Relaxed structures: I4/mcm KN3(001) on P63/mmc MoTe2(0001)

3 cells of KN3(001) on 10 of MoTe2(0001), with [010] along [1-100]; the film is strained by +1.4% and −2.5% in the plane and +0.5% along its normal. The learned potential PET-MAD placed the film on the substrate, for up to three pairs of terminations. DFT then relaxed up to 6 Å on each side of the interface, with the rest of the substrate held and the rest of the film rigid, and the same atoms of each slab alone.

The interface (36 K, 40 Mo, 108 N and 80 Te atoms), relaxed in r2SCAN+rVV10:
264
Lattice="0 6.1415 0 -17.7291 0 0 0 0 61.44" pbc="T T F"
Te -15.961 1.024 6.562
Te -12.415 1.024 6.562
Te -8.87 1.024 6.562
Te -5.324 1.024 6.562
Te -1.778 1.024 6.562
Te -14.188 4.094 6.562
Te -10.642 4.094 6.562
Te -7.097 4.094 6.562
Te -3.551 4.094 6.562
Te -0.005 4.094 6.562
Mo -14.19 2.048 8.351
Mo -10.644 2.048 8.351
Mo -7.099 2.048 8.351
Mo -3.553 2.048 8.351
Mo -0.007 2.048 8.351
Mo -15.963 5.119 8.351
Mo -12.417 5.119 8.351
Mo -8.871 5.119 8.351
Mo -5.326 5.119 8.351
Mo -1.78 5.119 8.351
Te -15.962 1.024 10.145
Te -12.416 1.024 10.145
Te -8.87 1.024 10.145
Te -5.325 1.024 10.145
Te -1.779 1.024 10.145
Te -14.189 4.094 10.145
Te -10.643 4.094 10.145
Te -7.098 4.094 10.145
Te -3.552 4.094 10.145
Te -0.006 4.094 10.145
Te -14.183 2.047 13.623
Te -10.637 2.047 13.623
Te -7.092 2.047 13.623
Te -3.546 2.047 13.623
Te 0 2.047 13.623
Te -15.956 5.118 13.623
Te -12.41 5.118 13.623
Te -8.865 5.118 13.623
Te -5.319 5.118 13.623
Te -1.773 5.118 13.623
Mo -15.956 1.024 15.418
Mo -12.41 1.024 15.418
Mo -8.865 1.024 15.418
Mo -5.319 1.024 15.418
Mo -1.773 1.024 15.418
Mo -14.183 4.094 15.418
Mo -10.637 4.094 15.418
Mo -7.092 4.094 15.418
Mo -3.546 4.094 15.418
Mo 0 4.094 15.418
Te -14.183 2.047 17.214
Te -10.637 2.047 17.214
Te -7.092 2.047 17.214
Te -3.546 2.047 17.214
Te 0 2.047 17.214
Te -15.956 5.118 17.214
Te -12.41 5.118 17.214
Te -8.865 5.118 17.214
Te -5.319 5.118 17.214
Te -1.773 5.118 17.214
Te -15.956 1.024 20.743
Te -12.41 1.024 20.743
Te -8.865 1.024 20.743
Te -5.319 1.024 20.743
Te -1.773 1.024 20.743
Te -14.183 4.094 20.743
Te -10.637 4.094 20.743
Te -7.092 4.094 20.743
Te -3.546 4.094 20.743
Te 0 4.094 20.743
Mo -14.183 2.047 22.538
Mo -10.637 2.047 22.538
Mo -7.092 2.047 22.538
Mo -3.546 2.047 22.538
Mo 0 2.047 22.538
Mo -15.956 5.118 22.538
Mo -12.41 5.118 22.538
Mo -8.865 5.118 22.538
Mo -5.319 5.118 22.538
Mo -1.773 5.118 22.538
Te -15.956 1.024 24.334
Te -12.41 1.024 24.334
Te -8.865 1.024 24.334
Te -5.319 1.024 24.334
Te -1.773 1.024 24.334
Te -14.183 4.094 24.334
Te -10.637 4.094 24.334
Te -7.092 4.094 24.334
Te -3.546 4.094 24.334
Te 0 4.094 24.334
Te -17.713 2.047 27.817
Te -14.178 2.039 27.822
Te -10.63 2.042 27.812
Te -7.081 2.048 27.824
Te -3.543 2.04 27.809
Te -15.946 5.119 27.817
Te -12.405 5.113 27.819
Te -8.851 5.119 27.818
Te -5.316 5.117 27.816
Te -1.761 5.118 27.813
Mo -15.948 1.017 29.62
Mo -12.4 1.024 29.613
Mo -8.859 1.027 29.61
Mo -5.308 1.017 29.617
Mo -1.765 1.033 29.603
Mo -17.713 4.094 29.609
Mo -14.182 4.085 29.611
Mo -10.624 4.086 29.603
Mo -7.081 4.095 29.619
Mo -3.541 4.086 29.598
Te -17.725 2.05 31.408
Te -14.172 2.041 31.412
Te -10.629 2.048 31.41
Te -7.083 2.043 31.408
Te -3.535 2.048 31.405
Te -15.946 5.111 31.414
Te -12.399 5.105 31.379
Te -8.864 5.126 31.397
Te -5.296 5.107 31.404
Te -1.772 5.124 31.369
N -8.055 3.99 34.569
N -2.166 4.094 34.615
N -13.825 4.272 34.572
N -7.342 4.926 34.579
N -1.367 4.957 34.611
N -13.057 5.162 34.62
N -0.574 5.824 34.572
N -6.635 5.867 34.574
N -12.282 6.046 34.637
K -1.346 1.9 35.932
K -16.086 5.018 35.905
K -4.369 5.006 35.898
K -7.274 1.892 35.998
K -13.146 2.043 35.962
K -10.172 5.011 35.974
N -16.925 1.091 37.699
N -5.108 1.071 37.7
N -16.12 1.948 37.699
N -4.299 1.926 37.71
N -15.314 2.805 37.692
N -3.491 2.78 37.712
N -6.437 4.144 37.696
N -12.345 4.199 37.711
N -0.528 4.155 37.667
N -13.162 5.046 37.7
N -7.252 4.992 37.715
N -1.348 4.997 37.666
N -8.065 5.84 37.733
N -2.168 5.84 37.662
N -13.978 5.891 37.687
N -11.021 1.097 37.756
N -10.208 1.947 37.759
N -9.395 2.797 37.754
K -1.344 1.937 39.429
K -13.17 1.951 39.444
K -16.123 5.013 39.425
K -4.292 5.006 39.428
K -7.246 1.936 39.453
K -10.212 5.013 39.456
N -15.316 1.094 41.161
N -9.406 1.094 41.161
N -3.497 1.094 41.161
N -16.119 1.941 41.165
N -10.21 1.941 41.165
N -4.3 1.941 41.165
N -16.923 2.788 41.168
N -11.014 2.788 41.168
N -5.104 2.788 41.168
N -13.984 4.162 41.165
N -8.074 4.162 41.165
N -2.164 4.162 41.165
N -13.164 5.012 41.165
N -7.254 5.012 41.165
N -1.344 5.012 41.165
N -12.344 5.863 41.165
N -6.434 5.863 41.165
N -0.524 5.863 41.165
K -13.164 1.939 42.898
K -7.255 1.939 42.898
K -1.345 1.939 42.898
K -16.118 5.014 42.902
K -10.209 5.014 42.902
K -4.299 5.014 42.902
N -16.939 1.091 44.635
N -11.029 1.091 44.635
N -5.119 1.091 44.635
N -16.119 1.942 44.635
N -10.209 1.942 44.635
N -4.299 1.942 44.635
N -15.299 2.792 44.635
N -9.389 2.792 44.635
N -3.479 2.792 44.635
N -12.361 4.165 44.632
N -6.451 4.165 44.632
N -0.542 4.165 44.632
N -13.164 5.012 44.635
N -7.255 5.012 44.635
N -1.345 5.012 44.635
N -13.968 5.859 44.639
N -8.059 5.859 44.639
N -2.149 5.859 44.639
K -13.164 1.943 46.373
K -7.254 1.943 46.373
K -1.344 1.943 46.373
K -16.119 5.01 46.369
K -10.21 5.01 46.369
K -4.3 5.01 46.369
N -15.316 1.094 48.102
N -9.406 1.094 48.102
N -3.497 1.094 48.102
N -16.119 1.941 48.106
N -10.21 1.941 48.106
N -4.3 1.941 48.106
N -16.923 2.788 48.11
N -11.014 2.788 48.11
N -5.104 2.788 48.11
N -13.984 4.162 48.106
N -8.074 4.162 48.106
N -2.164 4.162 48.106
N -13.164 5.012 48.106
N -7.254 5.012 48.106
N -1.344 5.012 48.106
N -12.344 5.863 48.106
N -6.434 5.863 48.106
N -0.524 5.863 48.106
K -13.165 1.945 49.854
K -7.255 1.945 49.854
K -1.345 1.945 49.854
K -16.12 5.017 49.855
K -10.21 5.017 49.855
K -4.3 5.017 49.855
N -12.351 4.164 51.589
N -6.441 4.164 51.589
N -0.531 4.164 51.589
N -13.162 5.014 51.575
N -7.252 5.014 51.575
N -1.342 5.014 51.575
N -13.974 5.862 51.578
N -8.065 5.862 51.578
N -2.155 5.862 51.578
N -16.933 1.094 51.662
N -11.024 1.094 51.662
N -5.114 1.094 51.662
N -16.119 1.94 51.666
N -10.209 1.94 51.666
N -4.3 1.94 51.666
N -15.306 2.788 51.668
N -9.396 2.788 51.668
N -3.487 2.788 51.668
K -13.157 1.946 53.382
K -7.247 1.946 53.382
K -1.337 1.946 53.382
K -16.119 5.015 53.389
K -10.209 5.015 53.389
K -4.299 5.015 53.389
N -15.325 1.071 54.814
N -9.415 1.071 54.814
N -3.505 1.071 54.814
N -16.111 1.946 54.822
N -10.201 1.946 54.822
N -4.291 1.946 54.822
N -16.901 2.818 54.828
N -10.991 2.818 54.828
N -5.081 2.818 54.828

The strained slab of I4/mcm KN3(001) alone (36 K and 108 N atoms), relaxed in r2SCAN+rVV10:
144
Lattice="0 6.1415 0 -17.7291 0 0 0 0 33.6" pbc="T T F"
N -13.932 4.144 6.662
N -8.025 4.144 6.661
N -2.113 4.144 6.661
N -13.15 5.024 6.652
N -7.242 5.022 6.651
N -1.33 5.023 6.652
N -12.368 5.903 6.65
N -6.459 5.9 6.65
N -0.548 5.902 6.651
K -13.164 1.943 8.053
K -7.255 1.943 8.051
K -1.344 1.943 8.052
K -16.114 5.009 8.052
K -10.206 5.009 8.052
K -4.295 5.009 8.05
N -12.346 4.164 9.811
N -6.437 4.163 9.809
N -0.527 4.163 9.81
N -13.161 5.011 9.809
N -7.252 5.011 9.808
N -1.342 5.011 9.809
N -13.977 5.859 9.809
N -8.067 5.858 9.808
N -2.157 5.858 9.808
N -16.93 1.089 9.859
N -11.021 1.089 9.859
N -5.111 1.089 9.858
N -16.118 1.939 9.863
N -10.208 1.939 9.863
N -4.298 1.939 9.862
N -15.305 2.79 9.858
N -9.395 2.79 9.857
N -3.486 2.79 9.857
K -13.162 1.94 11.578
K -7.253 1.94 11.578
K -1.343 1.94 11.578
K -16.117 5.01 11.575
K -10.207 5.01 11.575
K -4.298 5.01 11.574
N -15.315 1.091 13.327
N -9.405 1.091 13.327
N -3.495 1.091 13.327
N -16.118 1.939 13.33
N -10.208 1.939 13.33
N -4.298 1.939 13.33
N -16.922 2.785 13.334
N -11.012 2.785 13.334
N -5.103 2.785 13.334
N -13.982 4.159 13.33
N -8.073 4.159 13.33
N -2.163 4.159 13.33
N -13.163 5.01 13.33
N -7.253 5.01 13.33
N -1.343 5.01 13.33
N -12.342 5.86 13.33
N -6.433 5.86 13.33
N -0.523 5.86 13.33
K -13.163 1.937 15.064
K -7.253 1.937 15.064
K -1.344 1.937 15.064
K -16.117 5.011 15.067
K -10.207 5.011 15.067
K -4.298 5.011 15.067
N -16.937 1.088 16.801
N -11.028 1.088 16.801
N -5.118 1.088 16.801
N -16.117 1.939 16.801
N -10.208 1.939 16.801
N -4.298 1.939 16.801
N -15.297 2.789 16.801
N -9.387 2.789 16.801
N -3.478 2.789 16.801
N -12.36 4.162 16.797
N -6.45 4.162 16.797
N -0.54 4.162 16.797
N -13.163 5.009 16.801
N -7.253 5.009 16.801
N -1.344 5.009 16.801
N -13.967 5.856 16.805
N -8.057 5.856 16.805
N -2.148 5.856 16.805
K -13.162 1.94 18.538
K -7.253 1.94 18.538
K -1.343 1.94 18.538
K -16.118 5.007 18.535
K -10.208 5.007 18.535
K -4.298 5.007 18.535
N -15.315 1.091 20.268
N -9.405 1.091 20.268
N -3.495 1.091 20.268
N -16.118 1.939 20.272
N -10.208 1.939 20.272
N -4.298 1.939 20.272
N -16.922 2.785 20.275
N -11.012 2.785 20.275
N -5.103 2.785 20.275
N -13.982 4.159 20.272
N -8.073 4.159 20.272
N -2.163 4.159 20.272
N -13.163 5.01 20.271
N -7.253 5.01 20.271
N -1.343 5.01 20.271
N -12.342 5.86 20.272
N -6.433 5.86 20.272
N -0.523 5.86 20.272
K -13.164 1.942 22.019
K -7.254 1.942 22.019
K -1.344 1.942 22.019
K -16.118 5.014 22.021
K -10.209 5.014 22.021
K -4.299 5.014 22.021
N -13.16 5.011 23.741
N -7.25 5.011 23.741
N -1.341 5.011 23.741
N -13.973 5.859 23.743
N -8.063 5.859 23.743
N -2.154 5.859 23.743
N -16.932 1.091 23.827
N -11.022 1.091 23.827
N -5.112 1.091 23.827
N -16.118 1.938 23.832
N -10.208 1.938 23.832
N -4.298 1.938 23.832
N -15.305 2.785 23.833
N -9.395 2.785 23.833
N -3.485 2.785 23.833
N -12.349 4.161 23.754
N -6.439 4.161 23.754
N -0.53 4.161 23.754
K -13.155 1.944 25.547
K -7.246 1.944 25.547
K -1.336 1.944 25.547
K -16.117 5.013 25.554
K -10.208 5.013 25.554
K -4.298 5.013 25.554
N -15.323 1.069 26.979
N -9.414 1.069 26.979
N -3.504 1.069 26.979
N -16.109 1.944 26.988
N -10.2 1.944 26.988
N -4.29 1.944 26.988
N -16.899 2.815 26.993
N -10.99 2.815 26.993
N -5.08 2.815 26.993
